Relaxed structures: Ama2 Sr2SnS4(010) on R-3 MgTiO3(10-14)

1 cell of Sr2SnS4(010) on 2 of MgTiO3(10-14), with [001] along [20-2-1]; the film is strained by +2.0% and +0.9% in the plane and −1.0% along its normal. The learned potential PET-MAD placed the film on the substrate, for up to three pairs of terminations. DFT then relaxed up to 6 Å on each side of the interface, with the rest of the substrate held and the rest of the film rigid, and the same atoms of each slab alone.

The interface (28 Mg, 84 O, 32 S, 8 Sn, 16 Sr and 28 Ti atoms), relaxed in r2SCAN+rVV10:
196
Lattice="0 7.4233 0 -10.0892 0 0 0 0 53.76" pbc="T T F"
O -8.579 0.132 7.348
O -3.534 0.132 7.348
O -5.856 1.174 7.997
O -0.811 1.174 7.997
O -9.465 4.9 8.022
O -4.421 4.9 8.022
Ti -9.931 6.671 8.324
Ti -4.887 6.671 8.324
Mg -10.001 2.909 8.466
Mg -4.956 2.909 8.466
Ti -7.486 0.723 8.645
Ti -2.441 0.723 8.645
Mg -7.674 4.56 8.909
Mg -2.629 4.56 8.909
O -8.159 2.525 9.02
O -3.114 2.525 9.02
O -6.701 6.304 8.962
O -1.656 6.304 8.962
O -9.086 7.198 9.846
O -4.042 7.198 9.846
O -6.032 3.638 9.989
O -0.987 3.638 9.989
O -6.852 0.958 10.722
O -1.808 0.958 10.722
O -8.406 4.57 10.792
O -3.361 4.57 10.792
Ti -7.547 2.631 11.031
Ti -2.502 2.631 11.031
Mg -7.547 6.423 11.038
Mg -2.502 6.423 11.038
Mg -10.078 0.454 11.483
Mg -5.033 0.454 11.483
Ti -5.044 4.191 11.486
Ti 0.001 4.191 11.486
O -9.237 2.289 11.749
O -4.193 2.289 11.749
O -5.742 5.884 11.809
O -0.697 5.884 11.809
O -6.574 3.225 12.521
O -1.529 3.225 12.521
O -8.551 7.025 12.703
O -3.506 7.025 12.703
O -9.393 4.377 13.438
O -4.348 4.377 13.438
O -5.886 0.549 13.451
O -0.842 0.549 13.451
Mg -5.045 2.377 13.753
Mg 0 2.377 13.753
Ti -5.045 6.082 13.762
Ti 0 6.082 13.762
Ti -7.567 0.181 14.183
Ti -2.522 0.181 14.183
Mg -7.567 3.886 14.192
Mg -2.522 3.886 14.192
O -8.264 1.886 14.507
O -3.219 1.886 14.507
O -6.725 5.715 14.494
O -1.681 5.715 14.494
O -9.105 6.661 15.242
O -4.061 6.661 15.242
O -6.029 3.03 15.411
O -0.984 3.03 15.411
O -6.87 0.382 16.146
O -1.826 0.382 16.146
O -8.409 3.977 16.159
O -3.364 3.977 16.159
Ti -7.567 2.087 16.47
Ti -2.522 2.087 16.47
Mg -7.567 5.805 16.461
Mg -2.522 5.805 16.461
Ti -5.045 3.61 16.891
Ti 0 3.61 16.891
Mg -5.045 7.314 16.9
Mg 0 7.314 16.9
O -9.247 1.719 17.202
O -4.203 1.719 17.202
O -5.741 5.314 17.215
O -0.697 5.314 17.215
O -6.583 2.666 17.95
O -1.538 2.666 17.95
O -8.551 6.458 18.119
O -3.506 6.458 18.119
O -9.393 3.81 18.854
O -4.348 3.81 18.854
O -5.886 7.405 18.867
O -0.842 7.405 18.867
Mg -5.045 1.81 19.169
Mg 0 1.81 19.169
Ti -5.045 5.515 19.178
Ti 0 5.515 19.178
Mg -7.567 3.319 19.608
Mg -2.522 3.319 19.608
Ti -7.567 7.038 19.599
Ti -2.522 7.038 19.599
O -8.264 1.319 19.923
O -3.219 1.319 19.923
O -6.725 5.147 19.91
O -1.681 5.147 19.91
O -9.099 6.079 20.639
O -4.071 6.094 20.659
O -0.996 2.479 20.839
O -6.033 2.459 20.862
O -8.419 3.406 21.591
O -3.383 3.4 21.621
O -6.865 7.242 21.557
O -1.844 7.235 21.56
Mg -7.536 5.217 21.828
Ti -7.562 1.508 21.887
Ti -2.544 1.507 21.89
Mg -2.562 5.244 21.924
Ti -0.012 3.069 22.302
Mg -5.047 6.749 22.346
Mg -0.032 6.665 22.275
Ti -5.063 3.042 22.36
O -9.277 1.111 22.507
O -4.201 1.148 22.639
O -5.738 4.744 22.631
O -0.736 4.726 22.659
O -6.61 2.081 23.403
O -1.539 2.08 23.375
O -8.564 5.844 23.422
O -3.503 5.9 23.606
Mg -10.059 1.144 24.321
O -9.445 3.176 24.339
O -5.909 6.838 24.32
O -0.889 6.78 24.333
O -4.441 3.207 24.355
Ti -5.036 5.019 24.632
Mg -5.017 1.181 24.666
Ti -0.102 4.938 24.703
Mg -2.618 2.78 24.936
Ti -7.698 6.395 24.875
Mg -7.604 2.79 25.016
O -8.344 0.712 25.21
Ti -2.614 6.52 25.2
O -3.125 0.818 25.317
O -1.666 4.449 25.415
O -6.694 4.622 25.425
O -9.037 5.617 25.973
O -4.109 5.547 26.082
S -6.156 1.786 27.118
Sr -9.001 0.547 27.477
S -1.516 6.812 27.502
Sr -5.673 4.69 27.905
S -9.595 3.147 28.747
S -3.213 3.388 28.826
Sn -1.271 4.786 28.8
S -7.71 6.416 29.349
Sn -6.042 0.75 29.398
S -4.158 6.814 29.625
Sr -1.823 1.085 29.967
S -6.217 2.557 30.948
S -1.056 5.83 30.976
Sr -8.659 4.342 31.565
Sr -3.729 4.573 31.709
S -1.209 2.703 32.356
S -6.25 5.849 32.422
Sr -6.272 1.05 33.656
Sn -1.207 0.967 34.008
S -9.354 6.971 34.039
S -3.159 6.983 34.034
S -8.203 3.274 34.519
S -4.308 3.258 34.515
Sn -6.25 4.678 34.547
Sr -1.224 4.761 34.896
S -1.204 2.137 36.134
S -6.255 6.417 36.197
Sr -8.773 0.772 36.836
Sr -3.73 0.77 36.83
S -6.25 2.137 37.532
S -1.209 6.415 37.466
Sr -6.272 4.761 38.766
S -9.354 3.259 39.149
S -3.159 3.271 39.144
Sn -1.207 4.678 39.118
S -8.203 6.986 39.629
S -4.308 6.97 39.625
Sn -6.25 0.967 39.657
Sr -1.224 1.05 40.007
S -1.204 5.849 41.244
S -6.255 2.706 41.308
Sr -8.686 4.65 41.866
Sr -3.707 4.431 41.967
S -1.175 2.626 42.615
S -6.113 5.969 42.596
Sr -6.817 1.126 43.848
S -9.266 6.879 44.059
Sn -1.047 0.871 44.285
S -2.896 6.734 44.355
S -8.217 3.56 44.721
S -4.493 3.286 44.781
Sn -6.261 4.961 44.798
Sr -0.932 4.532 44.95
S -6.229 6.772 46.336
Sr -3.859 0.997 46.44
S -1.155 1.985 46.428

The strained slab of Ama2 Sr2SnS4(010) alone (32 S, 8 Sn and 16 Sr atoms), relaxed in r2SCAN+rVV10:
56
Lattice="0 7.4233 0 -10.0892 0 0 0 0 33.6" pbc="T T F"
Sr -8.901 1.008 7.16
S -6.195 1.981 7.199
S -1.169 6.765 7.278
Sr -5.982 4.537 8.66
S -9.536 3.291 8.849
Sn -1.217 4.968 8.838
S -3.175 3.567 8.898
Sn -6.091 0.87 9.34
S -7.944 6.739 9.258
S -4.218 6.874 9.562
Sr -1.757 1.131 9.762
S -6.221 2.629 11.008
S -1.071 5.978 11.033
Sr -8.751 4.428 11.665
Sr -3.644 4.65 11.765
S -1.209 2.71 12.326
S -6.25 5.856 12.392
Sr -6.273 1.057 13.626
Sn -1.208 0.974 13.978
S -9.354 6.978 14.009
S -3.159 6.99 14.004
S -8.203 3.282 14.49
S -4.309 3.265 14.486
Sn -6.25 4.686 14.518
Sr -1.224 4.769 14.867
S -1.204 2.144 16.104
S -6.256 6.424 16.168
Sr -8.773 0.779 16.806
Sr -3.73 0.777 16.8
S -1.209 6.422 17.437
S -6.25 2.144 17.503
Sr -6.273 4.769 18.736
S -9.354 3.266 19.12
S -3.159 3.278 19.114
Sn -1.208 4.685 19.089
Sn -6.25 0.974 19.628
S -8.203 6.993 19.6
S -4.309 6.977 19.596
Sr -1.224 1.057 19.977
S -1.204 5.856 21.215
S -6.256 2.713 21.278
Sr -8.686 4.657 21.837
Sr -3.707 4.438 21.938
S -1.176 2.633 22.585
S -6.113 5.977 22.567
Sr -6.817 1.133 23.818
S -9.266 6.886 24.03
Sn -1.048 0.879 24.256
S -2.896 6.742 24.326
S -8.217 3.567 24.692
S -4.493 3.294 24.751
Sn -6.261 4.969 24.768
Sr -0.932 4.539 24.921
S -6.229 6.779 26.307
Sr -3.859 1.004 26.41
S -1.155 1.992 26.398
